Relaxed structures from a DFT study of MeOH adsorbed on bare Ti(0001)

They can include metastable forms and reference structures, such as a clean host or a free molecule. Learned potentials proposed many of the starting structures, and made any amorphous part.

A slab (CH4OTi64, net moment 1.3 μB), relaxed in r2SCAN+rVV10 with the first 32 atoms held:
70
Lattice="11.7103 0 0 -5.8552 10.1414 0 0 0 24" pbc="T T F"
Ti 0 1.69 5
Ti 2.928 1.69 5
Ti 5.855 1.69 5
Ti 8.783 1.69 5
Ti -1.464 4.226 5
Ti 1.464 4.226 5
Ti 4.391 4.226 5
Ti 7.319 4.226 5
Ti -2.928 6.761 5
Ti 0 6.761 5
Ti 2.928 6.761 5
Ti 5.855 6.761 5
Ti -4.391 9.296 5
Ti -1.464 9.296 5
Ti 1.464 9.296 5
Ti 4.391 9.296 5
Ti 1.464 0.845 7.313
Ti 4.391 0.845 7.313
Ti 7.319 0.845 7.313
Ti 10.246 0.845 7.313
Ti 0 3.381 7.313
Ti 2.928 3.381 7.313
Ti 5.855 3.381 7.313
Ti 8.783 3.381 7.313
Ti -1.464 5.916 7.313
Ti 1.464 5.916 7.313
Ti 4.391 5.916 7.313
Ti 7.319 5.916 7.313
Ti -2.928 8.451 7.313
Ti 0 8.451 7.313
Ti 2.928 8.451 7.313
Ti 5.855 8.451 7.313
Ti 1.426 4.279 9.731
Ti 4.441 4.276 9.73
Ti -2.923 6.67 9.726
Ti 0.056 1.69 9.785
Ti 2.928 1.669 9.82
Ti 5.803 1.691 9.786
Ti 8.786 1.682 9.768
Ti -1.455 4.187 9.775
Ti 7.313 4.184 9.775
Ti -0.045 6.795 9.777
Ti 2.929 6.761 9.781
Ti 5.907 6.8 9.775
Ti -4.417 9.341 9.765
Ti -1.431 9.341 9.764
Ti 1.475 9.275 9.775
Ti 4.387 9.275 9.775
Ti 2.932 3.487 11.842
Ti -2.926 8.332 11.81
Ti 7.301 0.849 11.952
Ti 10.267 0.852 11.953
Ti 0.041 3.364 11.964
Ti 5.819 3.363 11.968
Ti 8.783 3.367 11.982
Ti -1.45 5.871 11.973
Ti 7.308 5.87 11.971
Ti 1.442 5.962 11.966
Ti 4.418 5.961 11.963
Ti -0.008 8.471 11.987
Ti 2.93 8.467 11.992
Ti 5.867 8.472 11.986
Ti 1.488 0.825 12.085
Ti 4.366 0.824 12.084
O 2.923 0.773 13.89
H -2.93 9.976 14.161
H 2.92 2.658 14.701
C 2.921 1.634 15.072
H 2.019 1.439 15.651
H 3.824 1.441 15.65

A slab (CH4OTi64, net moment 0.9 μB), relaxed in r2SCAN+rVV10 with the first 32 atoms held:
70
Lattice="11.7103 0 0 -5.8552 10.1414 0 0 0 24" pbc="T T F"
Ti 0 1.69 5
Ti 2.928 1.69 5
Ti 5.855 1.69 5
Ti 8.783 1.69 5
Ti -1.464 4.226 5
Ti 1.464 4.226 5
Ti 4.391 4.226 5
Ti 7.319 4.226 5
Ti -2.928 6.761 5
Ti 0 6.761 5
Ti 2.928 6.761 5
Ti 5.855 6.761 5
Ti -4.391 9.296 5
Ti -1.464 9.296 5
Ti 1.464 9.296 5
Ti 4.391 9.296 5
Ti 1.464 0.845 7.313
Ti 4.391 0.845 7.313
Ti 7.319 0.845 7.313
Ti 10.246 0.845 7.313
Ti 0 3.381 7.313
Ti 2.928 3.381 7.313
Ti 5.855 3.381 7.313
Ti 8.783 3.381 7.313
Ti -1.464 5.916 7.313
Ti 1.464 5.916 7.313
Ti 4.391 5.916 7.313
Ti 7.319 5.916 7.313
Ti -2.928 8.451 7.313
Ti 0 8.451 7.313
Ti 2.928 8.451 7.313
Ti 5.855 8.451 7.313
Ti 4.401 4.264 9.746
Ti -4.426 9.27 9.742
Ti 1.511 9.27 9.738
Ti 0.011 1.709 9.764
Ti 2.99 1.653 9.793
Ti 5.795 1.657 9.796
Ti 8.784 1.71 9.762
Ti -1.466 4.227 9.794
Ti 1.453 4.208 9.764
Ti 7.334 4.199 9.765
Ti -0.022 6.747 9.76
Ti -2.895 6.754 9.761
Ti 2.931 6.761 9.778
Ti 5.855 6.765 9.774
Ti 4.395 9.288 9.779
Ti -1.461 9.373 9.796
Ti 1.476 0.837 11.92
Ti 7.309 0.832 11.911
Ti 2.938 3.379 11.924
Ti 5.845 3.378 11.932
Ti 7.324 5.913 11.948
Ti -2.93 8.457 11.915
Ti 0.007 8.459 11.907
Ti 10.249 0.846 11.953
Ti -0.001 3.382 11.992
Ti 8.783 3.378 11.995
Ti -1.462 5.918 11.998
Ti 1.461 5.915 11.955
Ti 4.392 5.926 11.985
Ti 2.933 8.448 11.994
Ti 5.851 8.447 11.989
Ti 4.38 0.854 12.241
O 4.502 0.77 14.408
H 5.233 0.175 14.626
H 2.68 1.361 15.099
H -2.842 9.769 15.331
C 3.439 0.631 15.375
H 3.825 0.85 16.371

A slab (CH4OTi64, net moment 1.1 μB), relaxed in r2SCAN+rVV10 with the first 32 atoms held:
70
Lattice="11.7103 0 0 -5.8552 10.1414 0 0 0 24" pbc="T T F"
Ti 0 1.69 5
Ti 2.928 1.69 5
Ti 5.855 1.69 5
Ti 8.783 1.69 5
Ti -1.464 4.226 5
Ti 1.464 4.226 5
Ti 4.391 4.226 5
Ti 7.319 4.226 5
Ti -2.928 6.761 5
Ti 0 6.761 5
Ti 2.928 6.761 5
Ti 5.855 6.761 5
Ti -4.391 9.296 5
Ti -1.464 9.296 5
Ti 1.464 9.296 5
Ti 4.391 9.296 5
Ti 1.464 0.845 7.313
Ti 4.391 0.845 7.313
Ti 7.319 0.845 7.313
Ti 10.246 0.845 7.313
Ti 0 3.381 7.313
Ti 2.928 3.381 7.313
Ti 5.855 3.381 7.313
Ti 8.783 3.381 7.313
Ti -1.464 5.916 7.313
Ti 1.464 5.916 7.313
Ti 4.391 5.916 7.313
Ti 7.319 5.916 7.313
Ti -2.928 8.451 7.313
Ti 0 8.451 7.313
Ti 2.928 8.451 7.313
Ti 5.855 8.451 7.313
Ti -1.518 4.287 9.721
Ti 1.528 4.285 9.72
Ti 5.859 6.684 9.732
Ti 0.002 1.646 9.82
Ti 2.864 1.692 9.79
Ti 5.857 1.681 9.765
Ti 8.851 1.693 9.789
Ti 4.391 4.173 9.78
Ti 7.322 4.174 9.781
Ti 0 6.744 9.784
Ti -2.959 6.791 9.774
Ti 2.964 6.797 9.773
Ti -4.364 9.329 9.763
Ti -1.456 9.278 9.772
Ti 1.464 9.276 9.772
Ti 4.368 9.328 9.764
Ti 0.003 3.496 11.798
Ti 5.856 8.356 11.832
Ti 4.371 0.853 11.95
Ti 7.34 0.856 11.949
Ti 2.878 3.358 11.974
Ti 5.854 3.36 11.993
Ti 8.835 3.36 11.972
Ti 4.375 5.867 11.962
Ti 7.335 5.868 11.964
Ti -1.484 5.958 11.977
Ti 1.486 5.958 11.973
Ti -2.935 8.466 11.982
Ti 0.002 8.461 11.982
Ti 2.938 8.467 11.984
Ti 1.437 0.797 12.094
Ti 10.272 0.799 12.095
O 0 0.937 13.906
H 0.002 1.876 14.171
H 5.835 9.204 14.735
C 0 0.088 15.097
H 0.91 0.275 15.665
H 10.817 0.301 15.682

A slab (CH4OTi64, net moment 3.1 μB), relaxed in r2SCAN+rVV10 with the first 32 atoms held:
70
Lattice="11.7103 0 0 -5.8552 10.1414 0 0 0 24" pbc="T T F"
Ti 0 1.69 5
Ti 2.928 1.69 5
Ti 5.855 1.69 5
Ti 8.783 1.69 5
Ti -1.464 4.226 5
Ti 1.464 4.226 5
Ti 4.391 4.226 5
Ti 7.319 4.226 5
Ti -2.928 6.761 5
Ti 0 6.761 5
Ti 2.928 6.761 5
Ti 5.855 6.761 5
Ti -4.391 9.296 5
Ti -1.464 9.296 5
Ti 1.464 9.296 5
Ti 4.391 9.296 5
Ti 1.464 0.845 7.313
Ti 4.391 0.845 7.313
Ti 7.319 0.845 7.313
Ti 10.246 0.845 7.313
Ti 0 3.381 7.313
Ti 2.928 3.381 7.313
Ti 5.855 3.381 7.313
Ti 8.783 3.381 7.313
Ti -1.464 5.916 7.313
Ti 1.464 5.916 7.313
Ti 4.391 5.916 7.313
Ti 7.319 5.916 7.313
Ti -2.928 8.451 7.313
Ti 0 8.451 7.313
Ti 2.928 8.451 7.313
Ti 5.855 8.451 7.313
Ti 1.454 4.248 9.73
Ti 4.413 4.246 9.731
Ti 5.876 6.743 9.75
Ti -2.924 6.757 9.737
Ti 1.491 9.284 9.749
Ti 4.371 9.282 9.75
Ti 0.055 1.675 9.798
Ti 2.931 1.675 9.756
Ti 5.806 1.672 9.799
Ti 8.785 1.69 9.792
Ti -1.486 4.199 9.773
Ti 7.346 4.198 9.775
Ti -0.012 6.737 9.751
Ti 2.929 6.767 9.788
Ti -4.396 9.332 9.811
Ti -1.457 9.329 9.811
Ti 0.004 3.41 11.95
Ti 2.931 3.416 11.902
Ti -1.468 5.904 11.949
Ti 0.04 8.419 11.914
Ti 5.817 8.419 11.917
Ti 7.27 0.829 11.957
Ti 10.3 0.829 11.955
Ti 5.856 3.405 11.952
Ti 8.785 3.362 12.01
Ti 1.469 5.922 11.964
Ti 4.391 5.923 11.961
Ti 7.324 5.903 11.951
Ti -2.929 8.393 11.961
Ti 2.929 8.469 11.99
Ti 1.546 0.877 12.108
Ti 4.312 0.873 12.108
H 2.929 1.998 13.074
O -2.928 9.89 13.284
C -2.929 9.863 14.72
H 2.936 0.748 15.095
H -3.827 9.35 15.069
H -2.041 9.332 15.069

A slab (CH4OTi64, net moment 2.8 μB), relaxed in r2SCAN+rVV10 with the first 32 atoms held:
70
Lattice="11.7103 0 0 -5.8552 10.1414 0 0 0 24" pbc="T T F"
Ti 0 1.69 5
Ti 2.928 1.69 5
Ti 5.855 1.69 5
Ti 8.783 1.69 5
Ti -1.464 4.226 5
Ti 1.464 4.226 5
Ti 4.391 4.226 5
Ti 7.319 4.226 5
Ti -2.928 6.761 5
Ti 0 6.761 5
Ti 2.928 6.761 5
Ti 5.855 6.761 5
Ti -4.391 9.296 5
Ti -1.464 9.296 5
Ti 1.464 9.296 5
Ti 4.391 9.296 5
Ti 1.464 0.845 7.313
Ti 4.391 0.845 7.313
Ti 7.319 0.845 7.313
Ti 10.246 0.845 7.313
Ti 0 3.381 7.313
Ti 2.928 3.381 7.313
Ti 5.855 3.381 7.313
Ti 8.783 3.381 7.313
Ti -1.464 5.916 7.313
Ti 1.464 5.916 7.313
Ti 4.391 5.916 7.313
Ti 7.319 5.916 7.313
Ti -2.928 8.451 7.313
Ti 0 8.451 7.313
Ti 2.928 8.451 7.313
Ti 5.855 8.451 7.313
Ti 1.452 4.237 9.717
Ti 5.863 6.743 9.747
Ti -0.005 1.677 9.771
Ti 2.901 1.689 9.781
Ti 5.864 1.706 9.781
Ti 8.8 1.667 9.772
Ti -1.438 4.222 9.765
Ti 4.402 4.22 9.758
Ti 7.304 4.234 9.764
Ti -2.941 6.758 9.777
Ti 0.013 6.774 9.784
Ti 2.934 6.751 9.788
Ti -4.363 9.313 9.76
Ti -1.444 9.284 9.784
Ti 1.453 9.291 9.78
Ti 4.384 9.32 9.78
Ti 2.91 3.436 11.943
Ti 8.763 3.39 11.908
Ti 5.867 8.42 11.898
Ti 1.422 0.826 12.037
Ti 7.33 0.839 11.973
Ti 4.373 0.857 11.962
Ti 10.269 0.874 12.049
Ti 0.055 3.365 12.021
Ti 5.845 3.381 11.986
Ti -1.459 5.916 11.96
Ti 1.454 5.863 12
Ti 4.413 5.917 11.968
Ti 7.321 5.913 11.981
Ti 0.011 8.445 12.004
Ti -2.92 8.461 11.975
Ti 2.92 8.454 11.973
H 1.488 4.205 13.077
O 0.004 1.698 13.295
C 0.033 1.72 14.734
H -0.082 0.701 15.11
H 0.987 2.134 15.065
H -0.786 2.343 15.099

A slab (CH4OTi64, net moment 11.4 μB), relaxed in rev-vdW-DF2 with the first 32 atoms held:
70
Lattice="11.6682 0 0 -5.8341 10.1049 0 0 0 23.9136" pbc="T T F"
Ti 0 1.684 4.982
Ti 2.917 1.684 4.982
Ti 5.834 1.684 4.982
Ti 8.751 1.684 4.982
Ti -1.459 4.211 4.982
Ti 1.459 4.211 4.982
Ti 4.375 4.211 4.982
Ti 7.293 4.211 4.982
Ti -2.917 6.737 4.982
Ti 0 6.737 4.982
Ti 2.917 6.737 4.982
Ti 5.834 6.737 4.982
Ti -4.375 9.262 4.982
Ti -1.459 9.262 4.982
Ti 1.459 9.262 4.982
Ti 4.375 9.262 4.982
Ti 1.459 0.842 7.287
Ti 4.375 0.842 7.287
Ti 7.293 0.842 7.287
Ti 10.209 0.842 7.287
Ti 0 3.369 7.287
Ti 2.918 3.369 7.287
Ti 5.834 3.369 7.287
Ti 8.751 3.369 7.287
Ti -1.459 5.895 7.287
Ti 1.459 5.895 7.287
Ti 4.375 5.895 7.287
Ti 7.293 5.895 7.287
Ti -2.917 8.421 7.287
Ti 0 8.421 7.287
Ti 2.918 8.421 7.287
Ti 5.834 8.421 7.287
Ti 1.381 4.272 9.634
Ti 4.439 4.267 9.634
Ti -2.923 6.642 9.61
Ti 0.06 1.706 9.672
Ti 5.761 1.706 9.668
Ti 8.747 1.692 9.7
Ti -1.458 4.177 9.68
Ti 7.277 4.174 9.674
Ti 2.906 6.722 9.683
Ti -0.067 6.798 9.706
Ti 5.885 6.798 9.709
Ti 1.471 9.227 9.675
Ti 4.347 9.224 9.671
Ti -4.442 9.344 9.669
Ti -1.413 9.348 9.67
Ti 2.909 1.637 9.752
Ti -2.917 8.329 11.636
Ti 2.916 3.497 11.706
Ti 7.242 0.832 11.808
Ti 10.271 0.826 11.808
Ti 0.036 3.338 11.836
Ti 5.812 3.338 11.835
Ti -1.473 5.865 11.849
Ti 1.439 5.924 11.833
Ti 4.393 5.922 11.829
Ti 7.318 5.861 11.841
Ti 2.922 8.415 11.846
Ti 8.753 3.377 11.862
Ti -0.027 8.485 11.88
Ti 5.862 8.484 11.884
Ti 1.454 0.854 12.001
Ti 4.395 0.868 11.996
O 2.933 0.788 13.761
H -2.889 9.93 14.003
H 2.911 2.659 14.641
C 2.94 1.617 14.982
H 3.865 1.417 15.537
H 2.047 1.378 15.572

A slab (CH4OTi64, net moment 4 μB), relaxed in vdW-DF2 with the first 32 atoms held:
70
Lattice="11.8977 0 0 -5.9488 10.3037 0 0 0 24.384" pbc="T T F"
Ti 0 1.717 5.08
Ti 2.975 1.717 5.08
Ti 5.949 1.717 5.08
Ti 8.924 1.717 5.08
Ti -1.487 4.294 5.08
Ti 1.487 4.294 5.08
Ti 4.461 4.294 5.08
Ti 7.436 4.294 5.08
Ti -2.975 6.869 5.08
Ti 0 6.869 5.08
Ti 2.975 6.869 5.08
Ti 5.949 6.869 5.08
Ti -4.461 9.445 5.08
Ti -1.487 9.445 5.08
Ti 1.487 9.445 5.08
Ti 4.461 9.445 5.08
Ti 1.487 0.859 7.43
Ti 4.461 0.859 7.43
Ti 7.436 0.859 7.43
Ti 10.41 0.859 7.43
Ti 0 3.435 7.43
Ti 2.975 3.435 7.43
Ti 5.949 3.435 7.43
Ti 8.924 3.435 7.43
Ti -1.487 6.011 7.43
Ti 1.487 6.011 7.43
Ti 4.461 6.011 7.43
Ti 7.436 6.011 7.43
Ti -2.975 8.586 7.43
Ti 0 8.586 7.43
Ti 2.975 8.586 7.43
Ti 5.949 8.586 7.43
Ti 1.418 4.348 9.826
Ti 4.517 4.346 9.826
Ti -2.981 6.781 9.796
Ti 0.049 1.732 9.855
Ti 5.886 1.731 9.854
Ti 8.918 1.721 9.889
Ti -1.487 4.262 9.867
Ti 7.422 4.261 9.862
Ti -0.058 6.922 9.893
Ti 2.965 6.86 9.87
Ti 5.992 6.922 9.895
Ti 1.497 9.417 9.863
Ti 4.437 9.415 9.86
Ti -4.513 9.521 9.869
Ti -1.453 9.524 9.869
Ti 2.967 1.68 9.955
Ti -2.972 8.474 11.89
Ti 7.387 0.85 12.048
Ti 10.468 0.845 12.048
Ti 2.974 3.572 11.959
Ti 0.033 3.402 12.06
Ti 5.927 3.402 12.06
Ti 8.923 3.443 12.09
Ti -1.506 5.981 12.075
Ti 1.474 6.038 12.065
Ti 4.473 6.037 12.063
Ti 7.463 5.979 12.068
Ti -0.02 8.643 12.108
Ti 2.979 8.582 12.073
Ti 5.97 8.642 12.111
Ti 1.454 0.878 12.222
Ti 4.503 0.886 12.22
O 2.982 0.764 14.047
H -2.962 10.112 14.291
H 2.972 2.62 14.989
C 2.978 1.583 15.31
H 2.078 1.34 15.87
H 3.883 1.351 15.868

A slab (CH4OTi64, net moment 3.8 μB), relaxed in RPBE with the first 32 atoms held:
70
Lattice="11.8731 0 0 -5.9366 10.2824 0 0 0 24.3336" pbc="T T F"
Ti 0 1.714 5.069
Ti 2.969 1.714 5.069
Ti 5.936 1.714 5.069
Ti 8.905 1.714 5.069
Ti -1.484 4.285 5.069
Ti 1.484 4.285 5.069
Ti 4.452 4.285 5.069
Ti 7.421 4.285 5.069
Ti -2.969 6.855 5.069
Ti 0 6.855 5.069
Ti 2.969 6.855 5.069
Ti 5.936 6.855 5.069
Ti -4.452 9.425 5.069
Ti -1.484 9.425 5.069
Ti 1.484 9.425 5.069
Ti 4.452 9.425 5.069
Ti 1.484 0.857 7.415
Ti 4.452 0.857 7.415
Ti 7.421 0.857 7.415
Ti 10.388 0.857 7.415
Ti 0 3.428 7.415
Ti 2.969 3.428 7.415
Ti 5.936 3.428 7.415
Ti 8.905 3.428 7.415
Ti -1.484 5.998 7.415
Ti 1.484 5.998 7.415
Ti 4.452 5.998 7.415
Ti 7.421 5.998 7.415
Ti -2.969 8.569 7.415
Ti 0 8.569 7.415
Ti 2.969 8.569 7.415
Ti 5.936 8.569 7.415
Ti 1.436 4.331 9.816
Ti 4.502 4.329 9.818
Ti -2.968 6.765 9.804
Ti 0.062 1.724 9.863
Ti 2.967 1.66 9.922
Ti 5.871 1.724 9.866
Ti 8.906 1.717 9.867
Ti -1.474 4.256 9.862
Ti 7.408 4.253 9.861
Ti -0.049 6.892 9.87
Ti 2.966 6.856 9.864
Ti 5.986 6.895 9.868
Ti 1.503 9.394 9.858
Ti 4.433 9.393 9.857
Ti -4.503 9.489 9.853
Ti -1.435 9.489 9.851
Ti 2.969 3.527 11.943
Ti -2.966 8.476 11.892
Ti 7.384 0.854 12.035
Ti 10.428 0.851 12.035
Ti 4.47 6.026 12.049
Ti 0.035 3.414 12.058
Ti 5.906 3.414 12.063
Ti 8.905 3.427 12.073
Ti -1.49 5.975 12.069
Ti 1.47 6.024 12.052
Ti 7.428 5.974 12.066
Ti -0.012 8.599 12.081
Ti 2.97 8.571 12.087
Ti 5.949 8.598 12.083
Ti 4.449 0.85 12.203
Ti 1.485 0.852 12.203
O 2.958 0.755 14.122
H -2.976 10.082 14.351
H 2.932 2.608 15.04
C 2.943 1.561 15.36
H 2.037 1.327 15.933
H 3.849 1.347 15.94

A slab (CH4OTi64, net moment 10.9 μB), relaxed in rev-vdW-DF2 with the first 32 atoms held:
70
Lattice="11.6682 0 0 -5.8341 10.1049 0 0 0 23.9136" pbc="T T F"
Ti 0 1.684 4.982
Ti 2.917 1.684 4.982
Ti 5.834 1.684 4.982
Ti 8.751 1.684 4.982
Ti -1.459 4.211 4.982
Ti 1.459 4.211 4.982
Ti 4.375 4.211 4.982
Ti 7.293 4.211 4.982
Ti -2.917 6.737 4.982
Ti 0 6.737 4.982
Ti 2.917 6.737 4.982
Ti 5.834 6.737 4.982
Ti -4.375 9.262 4.982
Ti -1.459 9.262 4.982
Ti 1.459 9.262 4.982
Ti 4.375 9.262 4.982
Ti 1.459 0.842 7.287
Ti 4.375 0.842 7.287
Ti 7.293 0.842 7.287
Ti 10.209 0.842 7.287
Ti 0 3.369 7.287
Ti 2.918 3.369 7.287
Ti 5.834 3.369 7.287
Ti 8.751 3.369 7.287
Ti -1.459 5.895 7.287
Ti 1.459 5.895 7.287
Ti 4.375 5.895 7.287
Ti 7.293 5.895 7.287
Ti -2.917 8.421 7.287
Ti 0 8.421 7.287
Ti 2.918 8.421 7.287
Ti 5.834 8.421 7.287
Ti 1.442 4.244 9.63
Ti 4.394 4.213 9.636
Ti 5.833 6.727 9.63
Ti -0.019 1.644 9.718
Ti 2.855 1.693 9.703
Ti 5.822 1.719 9.698
Ti 8.755 1.655 9.678
Ti -1.451 4.205 9.681
Ti 7.262 4.221 9.65
Ti -2.941 6.736 9.682
Ti 2.918 6.729 9.725
Ti 0.006 6.756 9.687
Ti -1.456 9.249 9.684
Ti -4.341 9.284 9.655
Ti 1.417 9.26 9.673
Ti 4.34 9.298 9.687
Ti 5.838 8.405 11.741
Ti 4.355 0.832 11.824
Ti 7.302 0.823 11.842
Ti 8.722 3.364 11.767
Ti 2.924 3.451 11.799
Ti -1.451 5.892 11.82
Ti 4.429 5.882 11.825
Ti 7.289 5.887 11.84
Ti 2.891 8.458 11.84
Ti 1.413 0.776 11.939
Ti 0.088 3.347 11.906
Ti 5.836 3.38 11.861
Ti 1.425 5.832 11.896
Ti -2.912 8.426 11.852
Ti 0.004 8.418 11.871
Ti 10.216 0.886 11.972
H 1.518 4.177 12.971
O 0.027 1.684 13.207
C 0.076 1.708 14.657
H -0.109 0.694 15.039
H 1.07 2.056 14.975
H -0.696 2.396 15.03

A slab (CH4OTi64, net moment 3.8 μB), relaxed in vdW-DF2 with the first 32 atoms held:
70
Lattice="11.8977 0 0 -5.9488 10.3037 0 0 0 24.384" pbc="T T F"
Ti 0 1.717 5.08
Ti 2.975 1.717 5.08
Ti 5.949 1.717 5.08
Ti 8.924 1.717 5.08
Ti -1.487 4.294 5.08
Ti 1.487 4.294 5.08
Ti 4.461 4.294 5.08
Ti 7.436 4.294 5.08
Ti -2.975 6.869 5.08
Ti 0 6.869 5.08
Ti 2.975 6.869 5.08
Ti 5.949 6.869 5.08
Ti -4.461 9.445 5.08
Ti -1.487 9.445 5.08
Ti 1.487 9.445 5.08
Ti 4.461 9.445 5.08
Ti 1.487 0.859 7.43
Ti 4.461 0.859 7.43
Ti 7.436 0.859 7.43
Ti 10.41 0.859 7.43
Ti 0 3.435 7.43
Ti 2.975 3.435 7.43
Ti 5.949 3.435 7.43
Ti 8.924 3.435 7.43
Ti -1.487 6.011 7.43
Ti 1.487 6.011 7.43
Ti 4.461 6.011 7.43
Ti 7.436 6.011 7.43
Ti -2.975 8.586 7.43
Ti 0 8.586 7.43
Ti 2.975 8.586 7.43
Ti 5.949 8.586 7.43
Ti 1.474 4.326 9.826
Ti 4.481 4.291 9.821
Ti 7.408 4.298 9.838
Ti 5.948 6.86 9.811
Ti -4.429 9.461 9.84
Ti -0.016 1.685 9.911
Ti 2.92 1.729 9.895
Ti 5.941 1.745 9.889
Ti 8.934 1.688 9.869
Ti -1.481 4.29 9.867
Ti -2.991 6.873 9.872
Ti 0.009 6.884 9.877
Ti 2.97 6.861 9.918
Ti -1.486 9.437 9.875
Ti 1.455 9.444 9.858
Ti 4.435 9.479 9.883
Ti 8.893 3.434 12.001
Ti 2.989 3.528 12.037
Ti 4.521 5.995 12.047
Ti 5.962 8.557 11.976
Ti 7.452 0.838 12.075
Ti 4.44 0.854 12.063
Ti 0.067 3.434 12.143
Ti 5.947 3.447 12.09
Ti 1.447 5.948 12.14
Ti -1.48 6.006 12.053
Ti 7.431 6.002 12.064
Ti -2.971 8.598 12.086
Ti 0.01 8.586 12.091
Ti 2.949 8.625 12.075
Ti 1.456 0.779 12.164
Ti 10.41 0.896 12.209
H 1.546 4.256 13.204
O 0.047 1.713 13.462
C 0.098 1.737 14.936
H 0.93 2.369 15.247
H 0.239 0.719 15.301
H -0.841 2.143 15.315

A slab (CH4OTi64, net moment 4.7 μB), relaxed in RPBE with the first 32 atoms held:
70
Lattice="11.8731 0 0 -5.9366 10.2824 0 0 0 24.3336" pbc="T T F"
Ti 0 1.714 5.069
Ti 2.969 1.714 5.069
Ti 5.936 1.714 5.069
Ti 8.905 1.714 5.069
Ti -1.484 4.285 5.069
Ti 1.484 4.285 5.069
Ti 4.452 4.285 5.069
Ti 7.421 4.285 5.069
Ti -2.969 6.855 5.069
Ti 0 6.855 5.069
Ti 2.969 6.855 5.069
Ti 5.936 6.855 5.069
Ti -4.452 9.425 5.069
Ti -1.484 9.425 5.069
Ti 1.484 9.425 5.069
Ti 4.452 9.425 5.069
Ti 1.484 0.857 7.415
Ti 4.452 0.857 7.415
Ti 7.421 0.857 7.415
Ti 10.388 0.857 7.415
Ti 0 3.428 7.415
Ti 2.969 3.428 7.415
Ti 5.936 3.428 7.415
Ti 8.905 3.428 7.415
Ti -1.484 5.998 7.415
Ti 1.484 5.998 7.415
Ti 4.452 5.998 7.415
Ti 7.421 5.998 7.415
Ti -2.969 8.569 7.415
Ti 0 8.569 7.415
Ti 2.969 8.569 7.415
Ti 5.936 8.569 7.415
Ti 1.47 4.303 9.804
Ti 4.466 4.28 9.825
Ti 7.402 4.292 9.843
Ti 5.944 6.835 9.82
Ti -4.418 9.45 9.839
Ti -0.006 1.694 9.882
Ti 2.93 1.715 9.878
Ti 5.939 1.734 9.875
Ti 8.924 1.685 9.853
Ti -1.459 4.275 9.861
Ti -2.984 6.85 9.872
Ti 0.011 6.87 9.867
Ti 2.975 6.851 9.889
Ti -1.468 9.41 9.871
Ti 1.464 9.417 9.858
Ti 4.438 9.455 9.875
Ti 8.875 3.429 11.995
Ti 2.961 3.503 12.026
Ti 5.958 8.529 11.98
Ti 7.435 0.845 12.059
Ti 4.435 0.857 12.053
Ti 0.078 3.414 12.133
Ti 5.923 3.434 12.073
Ti 1.466 5.934 12.097
Ti -1.473 5.994 12.053
Ti 4.487 5.991 12.05
Ti 7.413 5.991 12.069
Ti -2.967 8.583 12.068
Ti 0.012 8.565 12.093
Ti 2.952 8.592 12.066
Ti 1.441 0.821 12.152
Ti 10.406 0.901 12.168
H 1.534 4.267 13.186
O 0.017 1.699 13.452
C 0.043 1.698 14.908
H -0.079 0.668 15.275
H 1.005 2.103 15.253
H -0.777 2.324 15.286
